Relaxed point defects in BSe3W (R3m)

Each is one defect in a periodic cell, named by the atoms that it adds and removes. Nearby atoms may have rearranged, and its site needn't be the most stable one. Unless it was free, the lattice is the bulk crystal's, which may come from another functional.

One W vacancy (B18Se54W17, charge -2), loosely relaxed in r2SCAN+rVV10:
89
Lattice="-4.9139 -8.5112 0 4.9139 -8.5112 0 1.638 0.9457 20.2866" pbc="T T T"
B 1.639 -14.181 0.899
B 0.004 -11.343 0.901
B 3.275 -11.342 0.9
B -1.636 -8.512 0.905
B 1.639 -8.509 0.908
B 4.913 -8.512 0.903
B -0.002 -5.671 0.897
B 3.28 -5.671 0.897
B 1.639 -2.839 0.888
Se 0.003 -13.231 1.834
Se -1.64 -10.403 1.831
Se 1.639 -10.397 1.84
Se -3.276 -7.559 1.83
Se -0.001 -7.558 1.84
Se 3.279 -7.558 1.839
Se -1.641 -4.719 1.833
Se 1.638 -4.725 1.822
Se 0.004 -1.891 1.83
Se -3.279 -9.432 5.094
Se -0.093 -9.43 5.111
Se 3.355 -9.442 5.114
Se 0.037 -15.066 5.151
Se -1.619 -12.302 5.172
Se 1.64 -6.714 5.191
Se -1.675 -6.55 5.158
Se -0.011 -3.794 5.174
Se 1.643 -12.014 5.446
W -1.746 -10.407 6.824
W -3.278 -7.553 6.821
W -0.116 -7.629 6.795
W 3.394 -7.631 6.795
W 1.642 -4.768 6.823
W 0.107 -1.903 6.827
W 0.011 -13.229 6.872
W -1.638 -4.714 6.879
Se -0.05 -9.493 8.421
Se 3.313 -9.504 8.414
Se 1.641 -6.745 8.416
Se 0.013 -15.129 8.505
Se -1.647 -12.302 8.489
Se -3.278 -9.428 8.534
Se -1.65 -6.618 8.507
Se 0.022 -3.796 8.498
Se 1.64 -12.348 8.659
Se 0.001 -13.24 11.714
Se -1.636 -10.403 11.714
Se 1.637 -10.402 11.717
Se -3.277 -7.565 11.721
Se 0.001 -7.569 11.711
Se 3.275 -7.57 11.708
Se -1.638 -4.728 11.716
Se 1.641 -4.732 11.719
Se -0.003 -1.893 11.712
W 1.637 -12.292 13.389
W 3.279 -9.451 13.387
W -0.004 -9.45 13.389
W -1.634 -6.611 13.39
W 1.638 -6.618 13.39
W 4.909 -6.611 13.39
W -0.002 -3.776 13.393
W 3.28 -3.776 13.395
W 1.637 -0.944 13.39
Se 0.002 -13.243 15.066
Se -1.638 -10.404 15.064
Se 1.639 -10.403 15.059
Se -3.276 -7.567 15.058
Se 0.002 -7.568 15.061
Se 3.276 -7.57 15.06
Se -1.639 -4.73 15.064
Se 1.64 -4.731 15.062
Se -0.001 -1.892 15.061
Se 1.639 -12.288 18.541
Se 0.003 -9.453 18.541
Se 3.276 -9.45 18.544
Se -1.637 -6.616 18.545
Se 1.639 -6.616 18.545
Se 4.913 -6.616 18.544
Se -0.001 -3.776 18.54
Se 3.276 -3.782 18.536
Se 1.637 -0.941 18.539
B 0.002 -13.237 19.477
B -1.637 -10.404 19.471
B 1.64 -10.4 19.479
B -3.276 -7.565 19.48
B 0.002 -7.565 19.482
B 3.277 -7.562 19.485
B -1.637 -4.726 19.478
B 1.637 -4.725 19.477
B 0 -1.888 19.478

One W vacancy (B18Se54W17, charge -4), loosely relaxed in r2SCAN+rVV10:
89
Lattice="-4.9139 -8.5112 0 4.9139 -8.5112 0 1.638 0.9457 20.2866" pbc="T T T"
B 1.638 -2.844 0.947
B 1.643 -14.181 0.965
B 0.005 -11.344 0.968
B 3.275 -11.34 0.963
B -1.632 -8.513 0.97
B 1.643 -8.508 0.968
B 4.912 -8.516 0.966
B 0.001 -5.673 0.952
B 3.276 -5.672 0.956
Se 0.005 -13.234 1.901
Se -1.639 -10.403 1.901
Se 1.643 -10.396 1.908
Se -3.275 -7.561 1.895
Se 0.003 -7.561 1.904
Se 3.278 -7.559 1.906
Se -1.637 -4.721 1.9
Se 1.636 -4.724 1.881
Se 0.002 -1.89 1.896
Se 0.028 -15.116 5.145
Se -1.649 -12.309 5.134
Se -0.021 -9.468 5.096
Se -3.253 -9.432 5.08
Se -1.648 -6.62 5.074
Se 1.629 -6.637 5.146
Se 3.304 -9.443 5.168
Se -0.068 -3.734 5.2
Se 1.632 -12.185 5.32
W -0.04 -13.259 6.828
W -1.691 -10.415 6.778
W -3.211 -7.587 6.8
W -0.069 -7.556 6.777
W 3.3 -7.551 6.787
W -1.687 -4.846 6.831
W 1.619 -4.735 6.805
W 0.098 -1.783 6.822
Se 0.09 -9.527 8.326
Se 3.337 -9.458 8.442
Se 1.625 -6.66 8.439
Se -0.053 -3.747 8.437
Se 0.016 -15.148 8.468
Se -1.663 -12.288 8.473
Se 1.632 -12.347 8.528
Se -3.209 -9.435 8.513
Se -1.621 -6.669 8.529
Se -1.635 -10.401 11.647
Se -0.009 -7.578 11.64
Se -1.65 -4.725 11.645
Se -0.001 -1.891 11.648
Se 0.003 -13.236 11.652
Se 1.636 -10.4 11.661
Se -3.277 -7.562 11.658
Se 3.27 -7.561 11.651
Se 1.629 -4.724 11.659
W 1.637 -12.296 13.336
W -0.015 -9.45 13.336
W 3.287 -9.443 13.33
W -1.628 -6.612 13.333
W 1.618 -6.624 13.336
W 4.908 -6.607 13.337
W -0.015 -3.775 13.338
W 3.278 -3.773 13.339
W 1.64 -0.947 13.332
Se 0 -13.239 15.014
Se -1.643 -10.404 15.017
Se 1.642 -10.398 15.005
Se -3.275 -7.567 15.007
Se -0.005 -7.573 15.018
Se 3.269 -7.563 15.01
Se -1.644 -4.731 15.016
Se 1.63 -4.732 15.004
Se -0.001 -1.889 15.011
Se 1.642 -12.288 18.602
Se 0.005 -9.452 18.601
Se 3.278 -9.452 18.602
Se -1.634 -6.615 18.608
Se 1.641 -6.618 18.601
Se 4.915 -6.618 18.603
Se 0 -3.776 18.597
Se 3.278 -3.782 18.594
Se 1.637 -0.939 18.6
B -0.001 -13.237 19.542
B -1.637 -10.409 19.536
B 1.642 -10.4 19.548
B -3.278 -7.569 19.547
B 0.006 -7.566 19.548
B 3.28 -7.562 19.549
B -1.633 -4.725 19.543
B 1.641 -4.727 19.539
B 0.001 -1.885 19.543

One W vacancy (B18Se54W17, charge -1, atomic moments summing to 0.7 μB), loosely relaxed in r2SCAN+rVV10:
89
Lattice="-4.9139 -8.5112 0 4.9139 -8.5112 0 1.638 0.9457 20.2866" pbc="T T T"
B 1.638 -14.181 0.895
B 0.003 -11.343 0.895
B 3.273 -11.342 0.894
B -1.636 -8.511 0.898
B 1.638 -8.508 0.899
B 4.913 -8.51 0.895
B -0.002 -5.671 0.893
B 3.279 -5.671 0.893
B 1.639 -2.837 0.885
Se 0.002 -13.231 1.828
Se -1.64 -10.402 1.824
Se 1.638 -10.395 1.831
Se -3.276 -7.559 1.822
Se -0.001 -7.558 1.83
Se 3.278 -7.559 1.829
Se -1.641 -4.719 1.826
Se 1.638 -4.725 1.818
Se 0.002 -1.889 1.821
Se 0.026 -15.096 5.149
Se -3.29 -9.426 5.098
Se -1.623 -12.297 5.18
Se 3.343 -9.475 5.187
Se -0.107 -9.44 5.151
Se 1.642 -6.728 5.206
Se -1.678 -6.575 5.151
Se 0.009 -3.802 5.173
Se 1.649 -12.064 5.354
W 0.015 -13.238 6.845
W -1.767 -10.396 6.833
W -3.283 -7.557 6.829
W -0.116 -7.625 6.814
W 3.384 -7.631 6.823
W 1.649 -4.776 6.83
W 0.123 -1.916 6.838
W -1.62 -4.726 6.852
Se 1.637 -6.741 8.439
Se 0.017 -15.122 8.514
Se -1.632 -12.3 8.484
Se 1.657 -12.206 8.478
Se -0.078 -9.475 8.459
Se 3.342 -9.491 8.47
Se -1.659 -6.612 8.513
Se 0.026 -3.805 8.499
Se -3.284 -9.425 8.557
Se 0.002 -13.239 11.725
Se -1.636 -10.405 11.726
Se 1.638 -10.401 11.724
Se -3.277 -7.566 11.734
Se 0 -7.57 11.722
Se 3.276 -7.571 11.72
Se -1.637 -4.73 11.727
Se 1.641 -4.735 11.725
Se -0.001 -1.895 11.726
W 1.638 -12.286 13.395
W -0.002 -9.451 13.395
W 3.277 -9.451 13.393
W -1.635 -6.614 13.398
W 1.638 -6.618 13.396
W 4.91 -6.612 13.396
W 0.001 -3.778 13.396
W 3.276 -3.777 13.397
W 1.638 -0.944 13.397
Se 0.002 -13.241 15.068
Se -1.637 -10.406 15.068
Se 1.64 -10.402 15.065
Se -3.276 -7.568 15.063
Se 0.002 -7.571 15.068
Se 3.276 -7.57 15.065
Se -1.638 -4.73 15.067
Se 1.639 -4.733 15.067
Se -0.001 -1.895 15.065
Se 1.638 -12.288 18.538
Se 0.003 -9.452 18.538
Se 3.276 -9.449 18.539
Se -1.636 -6.615 18.541
Se 1.638 -6.615 18.54
Se 4.914 -6.614 18.539
Se -0.001 -3.776 18.537
Se 3.275 -3.781 18.534
Se 1.637 -0.941 18.535
B 0.002 -13.237 19.471
B -1.637 -10.403 19.466
B 1.64 -10.399 19.473
B -3.276 -7.564 19.472
B 0.002 -7.564 19.475
B 3.277 -7.561 19.476
B -1.637 -4.725 19.472
B 1.636 -4.725 19.471
B 0 -1.887 19.472

One W vacancy (B18Se54W17, charge -3, atomic moments summing to 0.8 μB), loosely relaxed in r2SCAN+rVV10:
89
Lattice="-4.9139 -8.5112 0 4.9139 -8.5112 0 1.638 0.9457 20.2866" pbc="T T T"
B 1.64 -14.18 0.918
B 0.004 -11.34 0.919
B 3.275 -11.341 0.919
B -1.634 -8.51 0.922
B 1.64 -8.506 0.924
B 4.914 -8.511 0.921
B 0.001 -5.671 0.911
B 3.28 -5.671 0.911
B 1.64 -2.839 0.906
Se 1.64 -4.725 1.839
Se 0.003 -13.229 1.854
Se -1.64 -10.4 1.853
Se 1.64 -10.394 1.861
Se -3.275 -7.558 1.85
Se 0 -7.557 1.859
Se 3.279 -7.557 1.858
Se -1.639 -4.719 1.853
Se 0.004 -1.89 1.851
Se 0.036 -15.078 5.139
Se -3.282 -9.437 5.131
Se -0.064 -9.441 5.137
Se -1.677 -6.56 5.141
Se -1.63 -12.315 5.171
Se 3.323 -9.461 5.156
Se 1.642 -6.727 5.204
Se 0 -3.805 5.172
Se 1.64 -12.09 5.338
W -1.7 -10.411 6.814
W -0.132 -7.62 6.808
W 3.406 -7.626 6.81
W -3.277 -7.533 6.824
W 1.643 -4.774 6.822
W 0.063 -1.91 6.824
W 0.004 -13.24 6.852
W -1.629 -4.726 6.858
Se -0.024 -9.476 8.434
Se 3.297 -9.484 8.445
Se 1.64 -6.738 8.424
Se 0.02 -15.114 8.516
Se -1.645 -12.305 8.483
Se -3.275 -9.442 8.503
Se -1.66 -6.602 8.52
Se 0.022 -3.803 8.491
Se 1.642 -12.267 8.576
Se 0.009 -13.239 11.685
Se -1.636 -10.401 11.69
Se 1.635 -10.402 11.698
Se -3.277 -7.564 11.703
Se -0.003 -7.571 11.691
Se 3.275 -7.573 11.687
Se -1.65 -4.728 11.687
Se 1.639 -4.732 11.7
Se -0.004 -1.893 11.69
W 1.637 -12.295 13.372
W 3.282 -9.451 13.371
W -0.009 -9.45 13.372
W -1.635 -6.608 13.373
W 1.638 -6.62 13.371
W 4.907 -6.61 13.371
W -0.012 -3.777 13.373
W 3.287 -3.775 13.373
W 1.636 -0.945 13.372
Se 0.001 -13.242 15.049
Se -1.641 -10.404 15.046
Se 1.637 -10.4 15.044
Se -3.276 -7.565 15.041
Se 0.003 -7.567 15.044
Se 3.276 -7.57 15.045
Se -1.64 -4.729 15.05
Se 1.64 -4.729 15.037
Se 0 -1.893 15.045
Se 3.277 -3.781 18.548
Se 1.64 -12.286 18.555
Se 0.002 -9.451 18.556
Se 3.277 -9.45 18.558
Se -1.637 -6.614 18.561
Se 1.639 -6.616 18.558
Se 4.915 -6.616 18.558
Se -0.001 -3.774 18.555
Se 1.636 -0.94 18.556
B 0.001 -13.237 19.493
B -1.637 -10.405 19.489
B 1.64 -10.397 19.498
B -3.276 -7.564 19.499
B 0.003 -7.564 19.5
B 3.278 -7.56 19.502
B -1.637 -4.724 19.496
B 1.64 -4.725 19.492
B 0 -1.886 19.497

One W vacancy (B18Se54W17, charge +1, atomic moments summing to 2.1 μB), loosely relaxed in r2SCAN+rVV10:
89
Lattice="-4.9139 -8.5112 0 4.9139 -8.5112 0 1.638 0.9457 20.2866" pbc="T T T"
B 1.638 -14.186 0.853
B -0.001 -11.351 0.856
B 3.276 -11.35 0.857
B -1.637 -8.514 0.854
B 1.639 -8.514 0.855
B 4.914 -8.513 0.855
B 0 -5.677 0.856
B 3.276 -5.677 0.855
B 1.637 -2.84 0.857
Se -0.001 -13.24 1.782
Se -1.639 -10.403 1.782
Se 1.637 -10.402 1.783
Se -3.275 -7.563 1.779
Se 0 -7.566 1.782
Se 3.276 -7.566 1.782
Se -1.639 -4.728 1.782
Se 1.637 -4.729 1.783
Se -0.001 -1.89 1.783
Se 0.003 -15.129 5.178
Se -1.638 -12.293 5.177
Se 1.64 -12.29 5.177
Se -3.273 -9.454 5.178
Se 0.001 -9.454 5.177
Se 3.28 -9.454 5.178
Se -1.637 -6.615 5.18
Se 1.638 -6.618 5.178
Se 0.002 -3.782 5.178
W 0.004 -13.246 6.847
W -1.635 -10.408 6.848
W 1.641 -10.407 6.847
W -3.275 -7.571 6.85
W 0.003 -7.572 6.849
W 3.278 -7.571 6.848
W 1.639 -4.735 6.848
W 0.003 -1.897 6.847
W -1.636 -4.73 6.85
Se -0.001 -15.129 8.516
Se -1.635 -12.294 8.51
Se 1.638 -12.288 8.518
Se -3.275 -9.456 8.516
Se 0.003 -9.456 8.516
Se 3.278 -9.456 8.515
Se -1.637 -6.614 8.516
Se 1.641 -6.619 8.517
Se 0.003 -3.778 8.519
Se -0.022 -13.251 11.747
Se -1.632 -10.446 11.692
Se 1.665 -4.743 11.744
Se 1.609 -10.379 11.831
Se -3.29 -7.579 11.782
Se -0.002 -7.568 11.779
Se 3.267 -7.648 11.829
Se -1.639 -4.675 11.799
Se 0.037 -1.886 11.829
W 1.564 -12.276 13.44
W -0.118 -9.464 13.441
W -1.647 -6.608 13.439
W 1.631 -6.605 13.437
W 4.902 -6.604 13.436
W 0.08 -3.777 13.439
W 3.281 -3.785 13.441
W 1.759 -0.974 13.439
Se 1.613 -10.383 15.049
Se 3.27 -7.674 15.017
Se -0.022 -13.256 15.131
Se -3.292 -7.58 15.092
Se 0 -7.568 15.098
Se -1.638 -4.676 15.076
Se 1.664 -4.747 15.133
Se 0.042 -1.891 15.053
Se -1.632 -10.445 15.192
Se 1.635 -12.292 18.5
Se 0 -9.457 18.504
Se 3.274 -9.457 18.5
Se -1.637 -6.618 18.501
Se 1.639 -6.62 18.5
Se 4.913 -6.62 18.499
Se 0.001 -3.781 18.501
Se 3.275 -3.784 18.506
Se 1.637 -0.945 18.503
B 0.001 -13.244 19.429
B -1.639 -10.405 19.43
B 1.639 -10.405 19.43
B -3.275 -7.566 19.428
B 0.001 -7.567 19.428
B 3.277 -7.57 19.429
B -1.638 -4.729 19.426
B 1.637 -4.732 19.429
B -0.002 -1.893 19.43

One B vacancy (B17Se54W18, charge +1), loosely relaxed in r2SCAN+rVV10:
89
Lattice="-4.9139 -8.5112 0 4.9139 -8.5112 0 1.638 0.9457 20.2866" pbc="T T T"
B 1.713 -8.515 0.775
B 3.346 -5.739 0.763
B 0.005 -11.36 0.935
B -3.227 -5.694 0.947
B 0.033 -5.7 0.92
B 3.317 -11.368 1.009
B -1.601 -8.491 0.983
B 1.645 -2.878 1.023
Se 3.682 -7.812 1.205
Se -0.001 -13.292 1.8
Se 1.659 -10.391 1.816
Se 0.16 -7.595 1.795
Se 1.733 -4.867 1.808
Se -1.611 -10.422 1.882
Se -1.62 -4.776 1.864
Se -3.086 -7.526 1.952
Se 0.026 -2.073 2
Se 0.012 -15.128 5.081
Se -1.622 -12.285 5.092
Se 1.652 -12.289 5.089
Se -3.262 -9.45 5.09
Se 0.013 -9.447 5.093
Se 3.289 -9.449 5.085
Se -1.612 -6.61 5.1
Se 1.656 -6.618 5.091
Se 0.015 -3.779 5.094
W 0.014 -13.246 6.753
W -1.624 -10.404 6.757
W 1.653 -10.404 6.754
W -3.258 -7.567 6.753
W 0.018 -7.569 6.761
W 3.293 -7.57 6.759
W -1.622 -4.729 6.76
W 1.656 -4.732 6.756
W 0.012 -1.899 6.754
Se 0.016 -15.125 8.425
Se -1.623 -12.289 8.429
Se 1.648 -12.287 8.425
Se -3.265 -9.451 8.426
Se 0.013 -9.453 8.429
Se 3.289 -9.455 8.428
Se -1.624 -6.613 8.431
Se 1.654 -6.614 8.43
Se 0.016 -3.778 8.43
Se -0.006 -13.238 11.792
Se -1.645 -10.399 11.789
Se 1.628 -10.401 11.788
Se -3.285 -7.563 11.793
Se -0.007 -7.564 11.789
Se 3.268 -7.562 11.793
Se -1.646 -4.725 11.79
Se 1.629 -4.726 11.788
Se -0.007 -1.891 11.789
W 1.63 -12.282 13.461
W -0.01 -9.445 13.462
W 3.266 -9.449 13.459
W -1.648 -6.609 13.459
W 1.627 -6.606 13.462
W 4.904 -6.608 13.464
W -0.009 -3.772 13.462
W 3.264 -3.769 13.461
W 1.628 -0.936 13.46
Se -0.01 -13.233 15.127
Se -1.648 -10.398 15.133
Se 1.629 -10.401 15.129
Se -3.283 -7.566 15.13
Se -0.011 -7.563 15.129
Se 3.262 -7.57 15.125
Se -1.645 -4.728 15.13
Se 1.628 -4.724 15.132
Se -0.009 -1.889 15.131
Se 4.761 -6.544 18.346
Se 1.631 -12.261 18.528
Se 1.513 -6.601 18.529
Se 3.237 -9.486 18.552
Se -0.064 -9.435 18.626
Se -0.027 -3.764 18.59
Se 3.185 -3.687 18.552
Se -1.792 -6.622 18.728
Se 1.542 -0.828 18.76
B -0.056 -13.187 19.345
B 3.182 -7.566 19.354
B 1.597 -10.4 19.497
B -1.671 -4.714 19.528
B 1.607 -4.725 19.486
B -1.687 -10.36 19.587
B -0.057 -7.564 19.563
B 6.224 -7.384 19.551
B -0.041 -1.902 19.566

One interstitial W atom (B18Se54W19, charge +2), loosely relaxed in r2SCAN+rVV10:
91
Lattice="-4.9139 -8.5112 0 4.9139 -8.5112 0 1.638 0.9457 20.2866" pbc="T T T"
B 0 -11.325 0.792
B -1.644 -2.99 0.813
B 1.624 -2.812 0.794
B 1.613 -14.211 0.902
B -1.643 -8.531 0.908
B 0.013 -5.698 0.901
B 3.272 -5.581 0.993
B 1.744 -8.238 1.071
B 4.799 -8.244 1.073
Se 1.686 -10.376 1.699
Se -0.059 -1.865 1.704
Se 0.041 -13.155 1.835
Se -1.644 -10.417 1.778
Se -1.646 -4.753 1.794
Se 1.584 -4.644 1.837
Se -3.248 -7.544 1.912
Se -0.037 -7.543 1.911
Se 3.272 -7.353 2.155
Se 0.016 -15.099 5.166
Se -1.63 -12.268 5.159
Se 1.647 -12.263 5.16
Se -3.268 -9.432 5.153
Se 0.01 -9.433 5.153
Se 3.286 -9.431 5.152
Se -1.632 -6.587 5.161
Se 1.638 -6.588 5.166
Se 0.004 -3.748 5.155
W 0.01 -13.217 6.828
W -1.629 -10.385 6.821
W 1.647 -10.379 6.823
W -3.264 -7.548 6.825
W 0.004 -7.548 6.824
W 3.285 -7.546 6.821
W -1.629 -4.707 6.825
W 1.644 -4.704 6.825
W 0.01 -1.869 6.822
Se 0.009 -15.105 8.493
Se -1.631 -12.265 8.495
Se 1.647 -12.262 8.495
Se -3.267 -9.432 8.493
Se 0.008 -9.431 8.492
Se 3.285 -9.429 8.493
Se -1.63 -6.591 8.494
Se 1.645 -6.593 8.491
Se 0.006 -3.753 8.493
Se 0.004 -13.261 11.763
Se -1.632 -10.425 11.762
Se 1.642 -10.425 11.764
Se -3.272 -7.588 11.763
Se 0.004 -7.588 11.765
Se 3.279 -7.587 11.763
Se -1.634 -4.752 11.762
Se 1.645 -4.754 11.762
Se 0.003 -1.918 11.762
W 1.643 -12.311 13.431
W 0.003 -9.469 13.433
W 3.278 -9.473 13.431
W -1.635 -6.634 13.433
W 1.642 -6.635 13.434
W 4.917 -6.635 13.431
W 0.004 -3.805 13.429
W 3.278 -3.799 13.431
W 1.643 -0.963 13.429
Se 0.004 -13.264 15.095
Se -1.633 -10.426 15.095
Se 1.64 -10.427 15.097
Se -3.272 -7.591 15.096
Se 0.004 -7.584 15.103
Se 3.282 -7.59 15.1
Se -1.635 -4.752 15.102
Se 1.643 -4.752 15.1
Se 0.004 -1.921 15.083
Se 3.312 -9.768 18.245
Se 1.582 -1.258 18.244
Se -0.009 -9.479 18.476
Se 4.904 -6.465 18.488
Se -0.007 -4.07 18.5
Se 3.286 -3.834 18.55
Se 1.615 -12.345 18.551
Se -1.704 -6.712 18.592
Se 1.691 -6.71 18.593
B -0.008 -2.224 19.186
B -1.665 -10.437 19.374
B 1.65 -10.44 19.374
B -0.006 -7.629 19.492
B -1.67 -4.825 19.483
B 1.656 -4.821 19.483
B -0.007 -13.185 19.572
B 1.58 -15.724 19.664
B 3.321 -7.214 19.663
W 4.903 -8.622 19.866

One interstitial W atom (B18Se54W19, charge -2), loosely relaxed in r2SCAN+rVV10:
91
Lattice="-4.9139 -8.5112 0 4.9139 -8.5112 0 1.638 0.9457 20.2866" pbc="T T T"
W 1.632 -10.486 0.003
B 1.637 -14.233 0.836
B -0.228 -11.531 0.785
B -1.62 -8.576 0.84
B 4.891 -8.577 0.841
B -0.009 -5.722 0.84
B 3.284 -5.723 0.839
B -1.412 -3.018 0.79
B 1.637 -2.838 0.844
B 1.633 -8.734 1.347
Se -0.002 -13.298 1.768
Se -1.646 -10.448 1.794
Se -3.28 -7.626 1.752
Se -0.038 -7.583 1.795
Se 3.305 -7.584 1.792
Se -1.641 -4.788 1.773
Se 1.637 -4.759 1.756
Se 0.008 -1.938 1.795
Se 1.641 -10.267 2.599
Se -0.004 -15.09 5.218
Se 1.634 -12.262 5.23
Se -1.637 -12.248 5.218
Se -3.277 -9.415 5.222
Se -0.017 -9.404 5.236
Se 3.286 -9.405 5.235
Se -1.643 -6.578 5.218
Se 1.637 -6.583 5.215
Se -0.004 -3.737 5.216
W -0.006 -13.208 6.896
W -1.642 -10.365 6.9
W 1.635 -10.365 6.889
W -3.279 -7.528 6.894
W -0.005 -7.529 6.899
W 3.278 -7.531 6.9
W -1.635 -4.696 6.894
W 1.638 -4.694 6.888
W 0 -1.853 6.898
Se -0.003 -15.088 8.566
Se -1.643 -12.252 8.56
Se 1.636 -12.251 8.556
Se -3.279 -9.416 8.562
Se -0.002 -9.415 8.562
Se 3.273 -9.416 8.565
Se -1.642 -6.577 8.562
Se 1.637 -6.575 8.56
Se 0.003 -3.74 8.555
Se 0.005 -13.221 11.736
Se -1.629 -10.385 11.744
Se 1.646 -10.389 11.742
Se -3.268 -7.554 11.746
Se 0.007 -7.553 11.741
Se 3.281 -7.552 11.74
Se -1.629 -4.72 11.74
Se 1.649 -4.707 11.734
Se 0.004 -1.876 11.741
W 1.643 -12.275 13.402
W 0.007 -9.437 13.41
W 3.282 -9.433 13.414
W -1.63 -6.602 13.41
W 1.64 -6.59 13.399
W 4.923 -6.592 13.399
W 0.008 -3.764 13.402
W 3.284 -3.759 13.41
W 1.644 -0.928 13.409
Se 0.008 -13.226 15.082
Se -1.63 -10.387 15.084
Se 1.636 -10.4 15.072
Se -3.275 -7.55 15.079
Se 0.013 -7.55 15.084
Se 3.282 -7.53 15.06
Se -1.631 -4.714 15.082
Se 1.643 -4.712 15.081
Se 0.016 -1.887 15.073
Se 3.269 -9.302 17.689
Se 1.633 -12.355 18.484
Se -0.011 -9.502 18.454
Se -1.642 -6.679 18.498
Se 1.606 -6.634 18.471
Se 4.935 -6.639 18.476
Se -0.001 -3.841 18.485
Se 3.274 -3.816 18.506
Se 1.643 -0.993 18.459
B 3.268 -7.785 18.951
B 0.008 -13.288 19.423
B -1.641 -10.404 19.41
B -3.299 -7.631 19.411
B 0.017 -7.629 19.409
B -1.639 -4.775 19.415
B 1.627 -4.775 19.423
B 1.41 -10.582 19.459
B 0.218 -2.069 19.466

One interstitial W atom (B18Se54W19, charge -4), loosely relaxed in r2SCAN+rVV10:
91
Lattice="-4.9139 -8.5112 0 4.9139 -8.5112 0 1.638 0.9457 20.2866" pbc="T T T"
B 1.639 -14.185 0.87
B 3.277 -11.352 0.864
B 0.002 -11.35 0.869
B -1.636 -8.514 0.868
B 1.64 -8.513 0.863
B 4.917 -8.509 0.867
B 0 -5.674 0.871
B 3.28 -5.677 0.87
B 1.639 -2.836 0.868
Se 0.001 -13.238 1.804
Se -1.637 -10.4 1.801
Se 1.639 -10.401 1.798
Se -3.275 -7.562 1.802
Se 0.002 -7.565 1.798
Se 3.276 -7.566 1.799
Se -1.638 -4.724 1.801
Se 1.637 -4.724 1.797
Se -0.001 -1.888 1.798
Se -1.654 -12.31 4.943
Se 1.636 -6.595 4.932
Se 0.008 -3.798 4.945
Se -0.002 -15.151 4.971
Se 1.637 -12.276 5.001
Se -3.275 -9.461 4.967
Se 0.029 -9.484 5.005
Se 3.246 -9.484 5
Se -1.638 -6.645 4.974
W -0.052 -13.227 6.609
W -1.64 -10.462 6.614
W -3.278 -7.592 6.646
W 0.064 -7.557 6.62
W 3.209 -7.554 6.616
W -1.596 -4.724 6.61
W 1.635 -4.733 6.642
W 0.002 -1.945 6.611
W 1.64 -10.422 6.703
Se -0.03 -15.127 8.279
Se -1.638 -12.297 8.341
Se -3.279 -9.481 8.29
Se -1.615 -6.621 8.281
Se 1.637 -6.608 8.349
Se -0.011 -3.784 8.333
Se -0.102 -9.392 8.444
Se 3.368 -9.387 8.441
Se 1.63 -12.463 8.47
W 1.634 -10.427 9.623
Se 0.034 -13.235 11.896
Se -1.622 -10.395 11.907
Se -3.273 -7.569 11.936
Se 0.014 -7.583 11.916
Se 3.269 -7.584 11.913
Se -1.665 -4.725 11.897
Se -0.008 -1.879 11.9
Se 1.645 -10.401 11.968
Se 1.639 -4.708 11.952
W 1.643 -12.358 13.639
W -0.067 -9.429 13.643
W 3.35 -9.43 13.64
W -1.605 -6.603 13.603
W 1.643 -6.636 13.599
W 4.887 -6.599 13.601
W 3.349 -3.756 13.6
W -0.071 -3.749 13.599
W 1.642 -0.974 13.608
Se 1.639 -4.709 15.229
Se 0.002 -13.259 15.31
Se -1.659 -10.413 15.304
Se 1.643 -10.399 15.262
Se -3.273 -7.568 15.252
Se 0.012 -7.542 15.295
Se 3.271 -7.543 15.296
Se -1.634 -4.749 15.307
Se 0.029 -1.895 15.303
Se 1.64 -12.289 18.522
Se 0.004 -9.455 18.52
Se 3.276 -9.455 18.517
Se -1.636 -6.615 18.519
Se 1.638 -6.615 18.52
Se 4.917 -6.615 18.515
Se 0.002 -3.779 18.521
Se 3.277 -3.78 18.521
Se 1.641 -0.941 18.516
B 3.277 -7.567 19.449
B 0.004 -13.242 19.454
B -1.637 -10.402 19.452
B 1.64 -10.403 19.456
B -3.273 -7.563 19.452
B 0.003 -7.568 19.453
B -1.637 -4.726 19.455
B 1.638 -4.728 19.454
B 0.001 -1.895 19.451
